Relaxed surfaces of CuLiZnTe2 (R3m)

Miller indices refer to the conventional cell with roughly a = 4.4 Å, c = 21.6 Å. A slab's termination, or an adsorbate's site, needn't be the most stable one. Unless it was free, the lattice is the bulk crystal's, which may come from another functional.

A (0001) slab (2 Cu, 2 Li, 4 Te and 2 Zn atoms), relaxed in r2SCAN with the first 5 atoms held:
10
Lattice="4.3769 0 0 -2.1884 3.7905 0 0 0 25.6782" pbc="T T F"
Li 0 0 9.885
Te 2.188 1.263 10.801
Cu 0 2.527 11.525
Te 0 2.527 14.153
Zn 0 0 15.078
Te 0 0 7.134
Zn 2.188 1.263 7.931
Li 0 2.527 16.86
Te 0 0 18.065
Cu 2.188 1.263 18.069

A (11-20) slab (6 Cu, 6 Li, 12 Te and 6 Zn atoms), relaxed in r2SCAN:
30
Lattice="7.4638 0 0 -2.5667 7.1333 0 0 0 25.2022" pbc="T T F"
Li 2.674 0.894 6.931
Te 2.379 3.614 6.987
Te -2.518 7.097 6.988
Zn 0.164 2.43 7.717
Cu 2.807 5.996 7.757
Cu 3.476 2.744 9.189
Te 3.774 0.099 9.307
Li 1.166 4.523 9.295
Zn -1.376 6.291 9.256
Te 5.999 3.583 9.391
Te 7.36 0.013 11.471
Li 2.496 0.95 11.515
Te 2.475 3.636 11.492
Cu 2.316 6.266 11.515
Zn -0.106 2.705 11.553
Zn -1.389 6.272 13.649
Te 3.758 0.07 13.711
Cu 3.599 2.7 13.687
Te 6.076 3.58 13.731
Li 1.212 4.516 13.688
Te 7.282 0.017 15.811
Li 2.45 0.957 15.907
Zn -0.093 2.724 15.946
Te 2.49 3.665 15.896
Cu 2.193 6.31 16.013
Cu 4.091 2.429 17.445
Zn -1.12 5.996 17.485
Te 3.662 0.047 18.215
Te -1.234 3.531 18.214
Li 1.39 4.461 18.271

A (01-18) slab (6 Cu, 6 Li, 12 Te and 6 Zn atoms), relaxed in r2SCAN with the first 15 atoms held:
30
Lattice="4.3769 0 0 0 12.3082 0 0 0 27.3679" pbc="T T F"
Cu 2.188 1.434 11.46
Te 0 6.046 11.456
Zn 2.188 7.612 11.495
Li 2.188 10.731 11.555
Te 0 12.291 11.587
Te 2.188 2.933 13.618
Cu 0 10.629 13.623
Zn 0 4.499 13.657
Li 0 7.618 13.718
Te 2.188 9.178 13.749
Zn 2.188 1.386 15.82
Cu 2.188 7.517 15.786
Te 0 12.129 15.781
Li 2.188 4.505 15.881
Te 0 6.066 15.912
Te 0 12.06 7.102
Zn 2.188 1.021 7.658
Te 2.188 3.065 9.273
Te 2.188 9.082 9.296
Li 0 1.419 9.389
Zn 0 10.585 9.423
Cu 0 4.076 9.924
Cu 0 4.049 17.474
Zn 0 10.422 17.892
Te 2.188 8.94 17.98
Li 0 1.256 18.08
Te 2.188 2.961 18.191
Cu 2.188 0.841 19.647
Li 2.188 10.384 20.185
Te 0 12.033 20.319

A (01-15) slab (6 Cu, 6 Li, 12 Te and 6 Zn atoms), relaxed in r2SCAN with the first 14 atoms held:
30
Lattice="4.3769 0 0 2.1884 9.4463 0 0 0 30.5135" pbc="T T F"
Te 2.188 5.368 11.784
Li 4.377 3.842 12.111
Zn 4.377 0.792 12.766
Te 4.377 8.705 13.087
Cu 2.188 4.217 14.147
Te 4.377 2.833 14.602
Li 2.188 1.307 14.929
Zn 4.377 7.703 15.584
Te 2.188 6.17 15.905
Cu 4.377 1.682 16.965
Te 2.188 0.298 17.42
Li 2.188 8.219 17.747
Zn 2.188 5.168 18.402
Te 4.377 3.635 18.723
Te 2.188 4.202 7.391
Zn 4.377 5.571 7.656
Te 4.377 7.904 8.771
Cu 2.188 9.029 9.191
Li 2.188 6.327 9.328
Zn 2.188 3.35 9.974
Te 4.377 1.834 10.253
Cu 4.377 6.82 11.236
Cu 4.377 8.626 19.858
Te 2.188 7.203 20.234
Li 4.377 5.652 20.601
Zn 4.377 2.504 21.197
Te 2.188 1.073 21.604
Cu 2.188 5.551 22.203
Te 4.377 4.612 23.123
Li 2.188 3.001 23.414
